Relaxed structures from a DFT study of interstitial H near the interface of amorphous HfO2 on amorphous Al2O3

They can include metastable forms and reference structures, such as a clean host or a free molecule. Learned potentials proposed many of the starting structures, and made any amorphous part.

A periodic cell (Al52HHf40O158, charge -1), relaxed in r2SCAN:
251
Lattice="11 0 0 0 11 0 0 0 23.3476" pbc="T T T"
Al 1.538 1.658 0
Al 7.751 5.687 0.002
Al 3.272 7.171 0.033
O 0.757 4.481 0.189
Hf 0.004 6.477 0.2
Hf 1.142 9.499 0.336
O 2.414 0.159 0.533
Hf 4.796 2.316 0.472
O 9.729 2.949 0.588
O 3.746 5.48 0.558
O 7.056 7.207 0.668
Hf 8.185 1.757 0.807
Hf 4.5 10 0.963
Hf 8.045 8.887 1.109
O 1.711 7.591 1.171
O 10.021 8.165 1.155
O 4.395 7.85 1.333
O 8.608 10.913 1.538
O 7.483 4.959 1.619
O 1.077 1.956 1.717
Hf 5.366 5.844 1.844
O 6.3 9.809 1.801
O 4.415 1.159 2.028
O 5.098 3.777 1.984
O 10.186 5.63 2.045
Hf 0.072 3.763 2.15
O 0.873 9.816 2.363
O 7.052 1.729 2.605
O 3.442 9.94 2.663
Hf 2.375 0.723 2.786
O 1.648 4.394 3.066
Hf 2.887 8 3.053
Hf 10.676 8.254 3.123
O 8.421 8.977 3.182
O 3.91 6.294 3.332
Hf 8.431 5.237 3.353
Hf 7.384 10.861 3.366
O 6.586 6.441 3.522
O 9.544 3.464 3.561
Hf 5.294 2.635 3.677
O 1.202 7.13 3.724
O 3.485 1.829 4.162
O 9.423 6.934 4.207
O 7.079 3.94 4.357
O 8.956 0.526 4.502
O 1.262 0.843 4.458
O 4.494 4.23 4.616
Hf 2.59 5.175 4.594
O 6.348 9.728 4.735
Hf 7.458 7.91 4.75
O 3.209 8.526 4.951
O 10.776 9.119 4.957
Hf 8.394 2.483 5.059
O 6.444 1.544 5.163
Hf 10.765 0.066 5.477
O 1.901 3.519 5.584
Hf 5.704 5.544 5.641
O 7.741 6.027 5.761
O 5.752 7.572 5.894
Hf 4.631 9.272 6.018
O 4.162 0.252 6.092
Hf 2.615 1.628 6.108
O 10.056 5.079 6.135
O 1.327 6.053 6.069
Hf 10.53 7.179 6.09
O 10.28 2.055 6.18
O 8.58 8.597 6.231
O 3.812 5.849 6.495
O 1.41 0.01 6.837
O 8.105 3.165 6.913
O 4.328 2.808 6.995
Hf 0.639 4.138 7.023
Hf 5.646 1.234 7.18
O 0.915 8.207 7.327
O 9.901 10.606 7.41
O 7.729 0.816 7.505
O 6.274 4.996 7.525
Hf 8.42 5.099 7.487
Hf 7.915 9.828 7.582
Hf 2.556 6.948 7.67
O 5.874 10.117 7.689
O 1.586 2.426 7.845
O 3.692 8.696 7.845
O 9.591 6.92 7.863
Hf 9.43 1.787 8.079
O 10.067 3.799 8.42
O 1.484 5.343 8.424
Hf 0.644 9.932 8.371
Hf 4.861 4.034 8.605
O 3.853 0.794 8.668
O 5.99 2.36 8.914
O 4.104 5.904 9.294
O 10.984 0.812 9.375
O 8.39 9.242 9.371
Hf 4.274 9.934 9.417
O 8.37 5.478 9.539
Hf 2.201 1.661 9.619
O 3.175 3.517 9.692
O 2.118 10.344 9.754
O 2.232 7.317 9.95
Hf 9.43 7.328 9.865
O 10.989 8.678 9.928
O 8.849 2.178 9.989
O 5.788 8.456 10.006
Hf 2.172 5.233 10.309
O 5.849 10.951 10.416
Hf 9.578 4.046 10.511
O 0.778 3.776 10.553
O 5.611 3.995 10.773
Hf 5.591 1.904 10.868
Hf 4.525 7.142 10.859
O 10.538 6.043 10.998
Hf 7.238 9.605 11.06
O 3.711 1.498 11.249
O 3.642 8.967 11.237
Hf 10.177 0.841 11.296
Hf 1.522 8.897 11.362
O 8.371 7.867 11.49
O 1.273 1.444 11.591
O 8.232 0.276 11.762
O 8.243 4.431 12.03
Al 6.513 4.761 12.034
O 3.215 5.945 12.013
O 6.135 6.503 12.009
O 10.154 2.698 12.111
O 10.963 10.11 12.105
Al 0.861 3.172 12.225
Al 2.732 1.212 12.729
O 6.452 2.082 12.691
Al 10.747 6.271 12.76
O 1.115 7.447 12.827
Al 7.478 7.328 12.97
O 6.827 9.096 12.991
O 0.641 4.773 13.09
O 2.118 10.448 13.19
Al 8.107 1.336 13.321
O 2.24 2.913 13.35
O 9.072 6.331 13.541
Al 2.748 6.606 13.631
O 4.226 0.652 13.666
O 9.809 0.729 13.675
O 6.582 4.617 13.827
Al 0.324 10.664 13.87
Al 8.368 4.547 13.955
O 3.531 8.199 13.988
Al 5.61 1.554 14.2
O 8.622 2.812 14.283
Al 3.56 10.012 14.25
O 7.011 0.482 14.515
O 4.368 5.891 14.482
Al 1.523 4.078 14.674
O 6.753 7.302 14.728
Al 6.832 9.72 14.658
O 0.861 1.197 14.867
Al 10.208 2.111 14.908
Al 4.895 7.553 15.018
Al 5.396 4.642 15.111
O 1.944 5.831 15.067
O 10.825 9.632 15.216
O 5.216 2.85 15.347
O 10.829 3.803 15.327
O 5.174 9.502 15.274
O 8.232 9.181 15.593
O 8.419 5.21 15.769
O 3.016 10.755 15.769
Al 8.204 7.306 15.882
Al 2.187 1.319 16.03
O 2.402 3.179 15.978
O 9.98 7.078 16.199
O 9.634 1.205 16.313
Al 10.239 5.178 16.42
Al 9.316 10.411 16.359
Al 0.051 8.456 16.516
O 4.325 7.394 16.686
Al 2.255 6.247 16.809
O 5.865 4.912 16.855
Al 4.343 10.298 16.974
Al 5.505 2.425 17.113
O 5.25 0.762 17.164
O 1.618 7.912 17.156
O 7.247 2.842 17.309
Al 7.649 4.638 17.302
O 0.719 5.484 17.34
O 7.361 7.223 17.472
Al 8.5 1.643 17.567
O 10.35 9.706 17.646
O 8.003 10.963 17.595
O 2.489 1.527 17.732
Al 2.571 3.368 17.771
Al 5.628 7.677 17.818
O 9.576 4.36 17.893
O 3.205 5.182 17.872
O 5.552 9.399 18.033
O 2.98 10.053 18.202
O 4.432 3.181 18.378
Al 4.921 5.009 18.434
Al 2.119 8.651 18.692
Al 6.918 10.261 18.751
O 1.208 3.53 18.944
Al 0.184 5.022 19.023
O 7.622 5.147 19.019
O 9.145 2.059 19.107
Al 2.723 0.493 19.24
O 5.33 6.62 19.164
Al 8.004 6.967 19.254
Al 10.697 10.39 19.267
O 9.725 6.902 19.471
O 7.654 8.85 19.536
O 0.893 0.623 19.578
Al 8.827 3.843 19.562
O 0.683 8.99 19.682
O 1.14 6.268 19.921
O 3.068 7.928 19.954
O 6.726 0.463 20.087
O 2.826 1.99 20.228
Al 1.072 2.294 20.207
O 5.327 4.481 20.249
Al 3.998 3.237 20.395
Al 0 7.544 20.435
O 9.445 10.79 20.419
O 10.295 4.279 20.493
O 3.824 10.654 20.543
Al 8.357 1.384 20.626
O 7.68 3.081 20.699
Al 2.687 6.312 20.788
Al 5.699 6.111 20.984
O 7.263 6.948 20.999
O 2.982 4.532 21.14
Al 7.238 8.681 21.235
Al 3.982 8.905 21.154
Al 5.338 0.33 21.265
O 5.064 2.287 21.472
H 9.605 2.279 21.54
O 5.671 9.368 21.58
Al 6.367 3.524 21.653
O 4.309 6.978 21.729
O 0.778 2.454 21.949
O 0.038 8.021 22.152
Al 9.445 10.574 22.154
Al 10.321 3.62 22.263
O 8.177 0.791 22.383
O 6.331 5.118 22.437
O 1.926 6.336 22.428
O 8.398 9.178 22.461
O 9.397 5.443 22.744
O 3.09 8.974 22.775
Al 2.505 4.577 22.922
O 10.961 10.87 22.924
O 5.184 0.414 23.049
O 6.703 2.787 23.306
O 2.948 2.86 23.32

A periodic cell (Al52HHf40O158, charge +1), relaxed in r2SCAN:
251
Lattice="11 0 0 0 11 0 0 0 23.3476" pbc="T T T"
Al 3.343 7.206 0.001
O 0.774 4.519 0.131
O 2.282 0.234 0.322
Hf 0.025 6.56 0.252
Hf 1.209 9.5 0.326
Hf 4.764 2.332 0.444
O 9.677 3.061 0.517
O 3.772 5.511 0.537
O 7.059 7.21 0.672
H 10.1 10.933 0.742
Hf 8.156 1.846 0.787
Hf 4.544 10.025 0.934
Hf 8.01 8.891 1.12
O 1.727 7.665 1.159
O 9.961 8.146 1.176
O 4.442 7.856 1.328
O 8.669 10.982 1.463
O 7.501 4.949 1.599
O 1.065 2.016 1.678
O 6.319 9.864 1.813
O 4.327 1.12 1.933
Hf 5.381 5.85 1.851
O 5.076 3.767 1.965
O 10.2 5.633 2.006
Hf 0.075 3.801 2.184
O 0.76 9.936 2.285
O 6.992 1.726 2.532
O 3.297 9.933 2.482
Hf 2.331 0.752 2.753
Hf 2.913 7.987 3.046
O 1.641 4.457 3.062
Hf 10.653 8.373 3.145
O 8.419 9.055 3.182
O 3.924 6.28 3.327
Hf 8.43 5.263 3.351
Hf 7.381 10.918 3.424
O 6.611 6.468 3.489
O 9.56 3.484 3.551
Hf 5.307 2.65 3.677
O 1.183 7.234 3.684
O 3.504 1.819 4.119
O 9.421 6.968 4.171
O 7.098 3.949 4.337
O 1.27 0.873 4.442
O 8.994 0.586 4.466
O 4.521 4.228 4.631
Hf 2.62 5.16 4.631
Hf 7.462 7.932 4.746
O 6.366 9.757 4.751
O 3.248 8.634 4.874
O 10.76 9.173 4.976
O 6.495 1.522 5.095
Hf 8.416 2.52 5.084
Hf 10.783 0.114 5.496
O 1.92 3.508 5.57
Hf 5.709 5.56 5.666
O 7.744 6.039 5.748
O 5.757 7.589 5.867
O 1.31 6.049 6.034
Hf 4.64 9.287 6.038
O 4.202 0.272 6.072
Hf 2.649 1.628 6.114
O 10.039 5.069 6.118
Hf 10.514 7.174 6.084
O 10.294 2.095 6.198
O 8.587 8.593 6.23
O 3.798 5.908 6.444
O 1.429 0.016 6.825
O 8.079 3.17 6.93
O 4.366 2.814 7
Hf 0.625 4.112 7.007
Hf 5.662 1.232 7.2
O 0.907 8.208 7.303
O 9.909 10.62 7.408
O 7.74 0.813 7.481
O 6.266 5.019 7.536
Hf 8.418 5.106 7.498
Hf 7.929 9.825 7.588
Hf 2.527 6.952 7.673
O 5.887 10.112 7.695
O 1.607 2.42 7.829
O 3.684 8.696 7.83
O 9.594 6.909 7.859
Hf 9.427 1.789 8.104
O 10.062 3.8 8.422
O 1.494 5.312 8.39
Hf 0.65 9.933 8.367
O 3.868 0.777 8.646
Hf 4.891 4.019 8.654
O 6.012 2.334 8.938
O 4.119 5.892 9.297
O 10.991 0.814 9.369
O 8.397 9.238 9.377
Hf 4.281 9.916 9.421
O 8.368 5.474 9.545
Hf 2.216 1.651 9.612
O 3.178 3.51 9.677
O 2.126 10.339 9.746
O 2.201 7.3 9.9
Hf 9.429 7.322 9.87
O 10.987 8.681 9.912
O 8.848 2.173 9.999
O 5.798 8.439 10.007
Hf 2.174 5.227 10.287
O 5.85 10.927 10.424
Hf 9.577 4.045 10.529
O 0.777 3.781 10.556
O 5.617 3.972 10.79
Hf 5.617 1.873 10.889
Hf 4.553 7.116 10.865
O 10.524 6.039 11.01
Hf 7.247 9.591 11.071
O 3.724 1.494 11.232
O 3.634 8.931 11.219
Hf 10.191 0.831 11.299
Hf 1.519 8.875 11.346
O 8.374 7.853 11.498
O 1.288 1.439 11.582
O 8.242 0.262 11.77
O 3.202 5.945 11.992
O 6.141 6.471 12.029
O 10.164 2.686 12.116
O 8.245 4.42 12.056
Al 6.51 4.726 12.069
O 10.985 10.104 12.099
Al 0.873 3.165 12.225
Al 2.749 1.201 12.719
O 6.481 2.074 12.707
Al 10.739 6.262 12.772
O 1.11 7.439 12.82
Al 7.483 7.308 12.976
O 6.824 9.072 12.998
O 0.637 4.763 13.101
O 2.132 10.448 13.213
Al 8.127 1.314 13.336
O 2.25 2.903 13.354
O 4.267 0.622 13.619
O 9.063 6.32 13.571
Al 2.731 6.599 13.61
O 9.827 0.714 13.682
O 6.573 4.555 13.865
Al 0.343 10.654 13.867
Al 8.366 4.521 13.983
O 3.54 8.182 13.979
Al 5.631 1.526 14.191
Al 3.587 10.007 14.25
O 8.636 2.789 14.306
O 7.022 0.454 14.534
O 4.364 5.834 14.463
Al 1.524 4.09 14.67
O 6.741 7.275 14.736
Al 6.824 9.688 14.665
O 0.873 1.191 14.878
Al 10.231 2.103 14.911
Al 4.885 7.501 14.997
Al 5.363 4.573 15.127
O 1.945 5.842 15.062
O 10.821 9.617 15.202
O 5.169 9.477 15.297
O 5.22 2.751 15.418
O 10.841 3.796 15.352
O 8.221 9.153 15.61
O 8.429 5.175 15.805
O 3.097 10.836 15.765
Al 8.201 7.279 15.877
Al 2.194 1.354 16.028
O 2.417 3.201 15.974
O 9.973 7.059 16.213
O 9.669 1.194 16.324
Al 9.318 10.396 16.338
Al 10.264 5.178 16.438
Al 0.051 8.435 16.491
O 4.257 7.298 16.657
Al 2.325 6.276 16.791
O 5.837 4.877 16.869
Al 4.316 10.303 17.007
O 1.622 7.927 17.143
Al 5.52 2.358 17.188
Al 7.612 4.66 17.32
O 0.76 5.511 17.339
O 5.355 0.671 17.432
O 7.257 2.842 17.367
O 7.33 7.155 17.464
Al 8.527 1.644 17.551
O 10.343 9.679 17.623
O 8.011 10.971 17.588
O 2.498 1.558 17.74
Al 2.546 3.395 17.764
Al 5.578 7.595 17.784
O 3.197 5.164 17.901
O 9.641 4.394 17.967
O 5.457 9.3 18.01
O 2.92 10.095 18.195
O 4.416 3.147 18.419
Al 4.902 4.963 18.446
Al 6.771 10.314 18.621
Al 2.089 8.676 18.672
O 1.193 3.539 18.943
Al 0.199 5.032 19.002
O 9.141 2.047 19.128
O 7.628 5.129 19.053
O 5.294 6.573 19.159
Al 7.977 7.002 19.244
Al 10.678 10.384 19.213
Al 2.663 0.533 19.251
O 9.682 6.951 19.545
O 7.563 8.904 19.464
O 0.828 0.655 19.553
Al 8.846 3.852 19.575
O 0.673 9.013 19.689
O 3.043 7.941 19.927
O 1.085 6.271 19.973
O 6.676 0.463 20.062
Al 0.969 2.326 20.209
O 2.726 2.011 20.315
O 5.355 4.441 20.262
Al 3.96 3.228 20.392
O 9.432 10.766 20.383
Al 8.233 1.301 20.504
Al 10.984 7.586 20.467
O 3.768 10.68 20.522
O 10.315 4.173 20.557
Al 2.676 6.344 20.761
O 7.853 3.066 20.851
Al 5.701 6.103 20.966
O 7.229 6.992 20.967
O 2.981 4.576 21.111
Al 3.955 8.928 21.114
Al 5.275 0.347 21.24
Al 7.162 8.721 21.157
O 5.066 2.274 21.423
O 5.618 9.411 21.548
Al 6.388 3.524 21.609
O 4.317 6.996 21.699
O 0.49 2.359 21.956
Al 9.345 10.539 22.087
O 0.072 8.153 22.187
O 8.377 0.982 22.285
Al 10.385 3.864 22.367
O 6.382 5.122 22.402
O 1.945 6.403 22.428
O 8.258 9.234 22.446
O 9.438 5.542 22.718
O 3.136 8.998 22.772
Al 2.535 4.663 22.891
O 5.221 0.438 23.023
O 2.927 2.929 23.227
O 10.644 10.792 23.236
Al 1.533 1.802 23.305
O 6.659 2.787 23.274
Al 7.768 5.708 23.342

A periodic cell (Al52HHf40O158, charge +1), relaxed in r2SCAN:
251
Lattice="11 0 0 0 11 0 0 0 23.3476" pbc="T T T"
Al 3.311 7.243 0.023
Al 1.691 1.878 0.065
O 0.801 4.492 0.134
Hf 0.018 6.558 0.239
Hf 1.187 9.562 0.336
O 2.325 0.262 0.416
Hf 4.861 2.335 0.468
O 9.731 2.999 0.6
O 3.766 5.561 0.567
O 7.02 7.193 0.65
Hf 8.209 1.767 0.779
Hf 4.523 10.042 0.979
Hf 7.989 8.894 1.119
O 1.694 7.697 1.155
O 9.936 8.149 1.161
O 4.413 7.893 1.341
O 8.59 10.905 1.403
O 7.505 4.962 1.602
O 1.17 2.085 1.749
Hf 5.399 5.882 1.846
O 6.278 9.826 1.867
O 4.377 1.136 1.967
O 5.114 3.788 1.962
O 10.19 5.622 1.995
Hf 0.091 3.82 2.23
O 0.704 9.996 2.246
O 7.017 1.726 2.511
O 3.287 9.944 2.551
Hf 2.378 0.778 2.806
O 1.649 4.526 3.083
Hf 2.904 7.987 3.069
Hf 10.629 8.427 3.128
O 8.418 9.057 3.187
Hf 8.439 5.271 3.348
O 3.934 6.293 3.338
Hf 7.379 10.913 3.417
O 6.619 6.479 3.495
O 9.584 3.505 3.589
Hf 5.34 2.661 3.676
O 1.149 7.295 3.685
O 3.535 1.843 4.15
O 9.428 6.98 4.161
O 7.11 3.946 4.33
O 9.009 0.593 4.445
O 1.296 0.881 4.473
O 4.55 4.233 4.638
Hf 2.662 5.151 4.655
Hf 7.477 7.935 4.753
O 6.386 9.762 4.777
O 3.256 8.594 4.909
O 10.752 9.197 4.974
O 6.508 1.519 5.082
Hf 8.43 2.521 5.083
Hf 10.789 0.126 5.503
O 1.933 3.503 5.576
Hf 5.732 5.565 5.673
O 7.764 6.033 5.741
O 5.78 7.59 5.888
O 1.337 6.056 6.028
Hf 4.654 9.282 6.048
O 4.212 0.266 6.075
Hf 2.665 1.63 6.141
O 10.062 5.077 6.114
Hf 10.539 7.179 6.064
O 10.303 2.101 6.2
O 8.604 8.586 6.239
O 3.823 5.897 6.464
O 1.437 0.018 6.838
O 8.092 3.174 6.927
O 4.379 2.814 6.999
Hf 0.636 4.115 7.005
Hf 5.675 1.23 7.196
O 0.921 8.214 7.295
O 9.915 10.624 7.409
O 7.75 0.814 7.463
O 6.289 5.019 7.54
Hf 8.441 5.111 7.495
Hf 7.937 9.825 7.584
Hf 2.541 6.958 7.671
O 5.896 10.117 7.706
O 1.612 2.425 7.837
O 3.699 8.696 7.839
O 9.621 6.906 7.853
Hf 9.432 1.791 8.103
O 10.073 3.802 8.421
O 1.503 5.316 8.386
Hf 0.655 9.932 8.368
O 3.868 0.782 8.646
Hf 4.905 4.021 8.648
O 6.021 2.33 8.933
O 4.131 5.889 9.295
O 10.996 0.817 9.37
O 8.405 9.235 9.372
Hf 4.285 9.922 9.425
O 8.377 5.476 9.54
Hf 2.215 1.652 9.62
O 3.194 3.506 9.673
O 2.129 10.341 9.749
O 2.217 7.299 9.895
Hf 9.438 7.319 9.863
O 10.997 8.673 9.909
O 8.85 2.173 9.994
O 5.803 8.44 10.005
Hf 2.187 5.22 10.278
O 5.854 10.926 10.428
Hf 9.584 4.046 10.525
O 0.792 3.775 10.554
O 5.625 3.97 10.783
Hf 5.612 1.872 10.882
Hf 4.557 7.118 10.859
O 10.527 6.031 11.007
Hf 7.253 9.585 11.067
O 3.722 1.488 11.239
O 3.639 8.933 11.22
Hf 10.191 0.829 11.297
Hf 1.523 8.873 11.345
O 8.384 7.849 11.497
O 1.287 1.434 11.588
O 8.242 0.26 11.764
O 3.206 5.937 11.98
O 6.146 6.469 12.022
O 10.166 2.688 12.108
O 8.249 4.419 12.051
Al 6.516 4.725 12.063
O 10.985 10.098 12.091
Al 0.874 3.164 12.226
Al 2.745 1.195 12.725
O 6.476 2.067 12.7
Al 10.739 6.255 12.769
O 1.11 7.432 12.81
Al 7.486 7.303 12.973
O 6.827 9.065 12.993
O 0.629 4.755 13.106
O 2.127 10.444 13.218
Al 8.125 1.31 13.327
O 2.246 2.897 13.358
O 4.256 0.614 13.633
O 9.065 6.307 13.578
Al 2.732 6.595 13.591
O 9.829 0.714 13.665
O 6.578 4.55 13.861
Al 0.338 10.647 13.862
Al 8.371 4.514 13.977
O 3.53 8.178 13.968
Al 5.626 1.52 14.183
O 8.636 2.784 14.295
Al 3.581 9.998 14.259
O 4.37 5.839 14.438
O 7.02 0.451 14.527
Al 1.524 4.089 14.675
O 6.741 7.254 14.727
Al 6.813 9.688 14.656
O 0.86 1.18 14.889
Al 10.225 2.096 14.909
O 1.964 5.84 15.041
Al 4.885 7.506 14.98
Al 5.347 4.568 15.102
O 10.805 9.601 15.185
O 5.163 9.457 15.28
O 5.204 2.752 15.396
O 10.84 3.787 15.362
O 8.209 9.139 15.595
O 8.437 5.145 15.829
O 3.07 10.814 15.778
Al 8.186 7.279 15.878
Al 2.177 1.344 16.04
O 2.426 3.187 15.968
O 9.954 7.059 16.225
O 9.63 1.172 16.299
Al 9.304 10.377 16.322
Al 10.265 5.178 16.442
Al 0.046 8.431 16.484
O 4.231 7.286 16.64
Al 2.379 6.311 16.759
O 5.795 4.868 16.855
O 1.623 7.948 17.14
Al 4.257 10.326 17.051
Al 5.491 2.359 17.167
O 7.233 2.834 17.32
Al 7.542 4.649 17.291
O 0.798 5.546 17.274
O 5.326 0.677 17.407
O 7.288 7.135 17.447
Al 8.469 1.606 17.51
O 10.341 9.686 17.609
O 7.966 10.933 17.561
O 2.476 1.555 17.753
Al 2.572 3.391 17.751
Al 5.543 7.597 17.784
O 3.199 5.172 17.889
O 9.756 4.409 18.029
O 5.399 9.301 18.017
O 2.863 10.128 18.241
O 4.403 3.14 18.415
Al 4.884 4.956 18.454
Al 6.746 10.285 18.626
Al 2.042 8.694 18.686
O 1.246 3.565 18.924
Al 0.282 5.044 18.907
O 7.65 5.083 19.013
O 9.099 2.021 19.069
O 5.284 6.566 19.159
Al 7.933 6.961 19.233
Al 10.64 10.405 19.205
Al 2.583 0.574 19.299
O 9.634 6.924 19.543
O 7.492 8.847 19.45
O 0.744 0.717 19.588
Al 8.902 3.811 19.555
O 0.619 9.017 19.697
O 3 7.951 19.935
O 1.05 6.256 19.978
O 6.635 0.455 20.052
Al 0.879 2.426 20.25
O 5.339 4.434 20.257
O 9.304 10.713 20.287
O 2.662 2.051 20.357
Al 3.932 3.229 20.422
Al 8.208 1.283 20.462
Al 10.928 7.571 20.454
O 10.422 3.877 20.616
O 3.713 10.709 20.558
O 7.848 3.058 20.807
Al 2.644 6.358 20.774
Al 5.656 6.088 20.989
O 7.203 6.944 20.974
O 2.974 4.598 21.129
Al 7.111 8.676 21.149
Al 3.908 8.949 21.122
Al 5.249 0.34 21.247
O 5.061 2.27 21.434
O 5.582 9.406 21.514
Al 6.398 3.507 21.589
O 4.287 7.012 21.707
Al 9.303 10.469 22.006
O 0.543 2.211 22.093
O 8.459 0.982 22.241
O 10.97 8.061 22.172
H 0.106 0.717 22.325
O 6.341 5.089 22.416
O 1.93 6.417 22.442
O 8.212 9.204 22.428
Al 10.397 3.794 22.454
O 10.907 10.767 22.613
O 9.431 5.45 22.707
O 3.1 9.028 22.785
Al 2.563 4.698 22.916
O 5.245 0.419 23.039
O 6.736 2.757 23.245
O 3.04 2.987 23.252
Al 7.755 5.685 23.329
